Relaxed crystal structures

YTi2N3 (I4/mmm), relaxed in r2SCAN:
{"group": "I4/mmm", "cell": {"a": 3.194, "c": 13.302}, "sites": [["Y", "2a", 0, 0, 0], ["Ti", "4e", 0, 0, 0.3274], ["N", "2b", 0, 0, 0.5], ["N", "4e", 0, 0, 0.1765]]}
